Relaxed structures: Fm-3m Co2FeAl(100) on Pm-3m KMgF3(100)

1 cell of Co2FeAl(100) on 1 of KMgF3(100), with [01-1] along [010]; the film is strained by −1.0% and −1.0% in the plane and +1.1% along its normal. The learned potential PET-MAD placed the film on the substrate, for up to three pairs of terminations. DFT then relaxed up to 6 Å on each side of the interface, with the rest of the substrate held and the rest of the film rigid, and the same atoms of each slab alone.

The interface (5 Al, 10 Co, 15 F, 5 Fe, 5 K and 5 Mg atoms), relaxed in r2SCAN+rVV10:
45
Lattice="3.95 0 0 0 3.95 0 0 0 46.08" pbc="T T F"
F 1.971 1.975 6.549
K 3.949 3.949 6.624
F 1.974 0 8.545
Mg 1.972 1.975 8.528
F 3.948 1.975 8.544
F 1.973 1.975 10.521
K 3.947 3.946 10.533
F 1.975 0 12.507
F 0 1.975 12.507
Mg 1.975 1.975 12.507
K 0 0 14.482
F 1.975 1.975 14.482
F 1.975 0 16.457
F 0 1.975 16.457
Mg 1.975 1.975 16.457
K 0 0 18.432
F 1.975 1.975 18.432
F 1.975 0.001 20.416
F 0 1.976 20.42
Mg 1.975 1.976 20.416
K 0 0.002 22.413
F 1.975 1.977 22.4
F 1.975 0.002 24.284
Mg 1.975 1.977 24.375
F 0 1.978 24.464
Al 3.948 1.979 26.694
Fe 1.975 0.003 26.788
Co 1.973 1.978 28.033
Co 0 0.004 28.052
Al 1.975 0.003 29.558
Fe 3.949 1.979 29.568
Co 0 0.004 30.965
Co 1.974 1.978 30.959
Fe 1.974 0.004 32.417
Al 3.949 1.979 32.417
Co 3.949 0.004 33.844
Co 1.974 1.979 33.844
Al 1.974 0.004 35.271
Fe 3.949 1.979 35.271
Co 3.949 0.004 36.698
Co 1.974 1.979 36.698
Fe 1.974 0.004 38.125
Al 3.949 1.979 38.125
Co 3.949 0.004 39.551
Co 1.974 1.979 39.551

The strained slab of Fm-3m Co2FeAl(100) alone (5 Al, 10 Co and 5 Fe atoms), relaxed in r2SCAN+rVV10:
20
Lattice="3.95 0 0 0 3.95 0 0 0 25.92" pbc="T T F"
Al 3.948 1.98 6.494
Fe 1.973 0.006 6.596
Co 3.948 0.005 7.898
Co 1.973 1.981 7.898
Al 1.973 0.006 9.398
Fe 3.948 1.981 9.396
Co 3.948 0.006 10.802
Co 1.973 1.981 10.802
Fe 1.973 0.006 12.247
Al 3.948 1.981 12.247
Co 3.948 0.006 13.673
Co 1.973 1.981 13.673
Al 1.973 0.006 15.1
Fe 3.948 1.981 15.1
Co 3.948 0.006 16.527
Co 1.973 1.981 16.527
Fe 1.973 0.006 17.954
Al 3.948 1.981 17.954
Co 3.948 0.006 19.38
Co 1.973 1.981 19.38

The strained slab of Fm-3m Co2FeAl(100) alone (5 Al, 10 Co and 5 Fe atoms), relaxed in r2SCAN+rVV10:
20
Lattice="3.95 0 0 0 3.95 0 0 0 25.92" pbc="T T F"
Co 1.979 0.006 6.417
Co 0.004 1.981 6.417
Al 0.004 0.006 7.931
Fe 1.979 1.981 7.987
Co 1.978 0.006 9.38
Co 0.004 1.98 9.38
Fe 0.004 0.006 10.82
Al 1.979 1.981 10.835
Co 1.979 0.006 12.247
Co 0.004 1.981 12.247
Al 0.004 0.006 13.673
Fe 1.979 1.981 13.673
Co 1.979 0.006 15.1
Co 0.004 1.981 15.1
Fe 0.004 0.006 16.527
Al 1.979 1.981 16.527
Co 1.979 0.006 17.954
Co 0.004 1.981 17.954
Al 0.004 0.006 19.38
Fe 1.979 1.981 19.38

The interface (5 Al, 10 Co, 15 F, 5 Fe, 5 K and 5 Mg atoms), relaxed in r2SCAN+rVV10:
45
Lattice="3.95 0 0 0 3.95 0 0 0 48" pbc="T T F"
F 3.947 1.976 7.155
F 1.966 3.95 7.155
Mg 1.971 1.976 7.264
K 3.947 3.949 9.149
F 1.974 1.975 9.203
F 1.971 0.001 11.177
Mg 1.976 1.976 11.184
F 3.948 1.975 11.176
K 0 0 13.165
F 1.975 1.975 13.165
F 1.975 0 15.14
F 0 1.975 15.14
Mg 1.975 1.975 15.14
K 0 0 17.115
F 1.975 1.975 17.115
F 1.975 0 19.09
F 0 1.975 19.09
Mg 1.975 1.975 19.09
K 0 0.001 21.058
F 1.975 1.976 21.071
F 1.976 0.001 23.035
F 3.949 1.976 23.035
Mg 1.975 1.976 23.062
K 0.002 0 24.923
F 1.969 1.979 25.035
Co 0.09 1.934 27.956
Co 2.055 3.904 27.957
Fe 2.059 1.932 29.517
Al 0.082 3.908 29.465
Co 0.083 1.933 30.914
Co 2.058 3.907 30.914
Al 2.058 1.933 32.367
Fe 0.083 3.908 32.351
Co 0.083 1.933 33.778
Co 2.058 3.908 33.778
Fe 2.058 1.933 35.205
Al 0.083 3.908 35.205
Co 0.083 1.933 36.632
Co 2.058 3.908 36.632
Al 2.058 1.933 38.059
Fe 0.083 3.908 38.059
Co 0.083 1.933 39.486
Co 2.058 3.908 39.486
Fe 2.058 1.933 40.912
Al 0.083 3.908 40.912
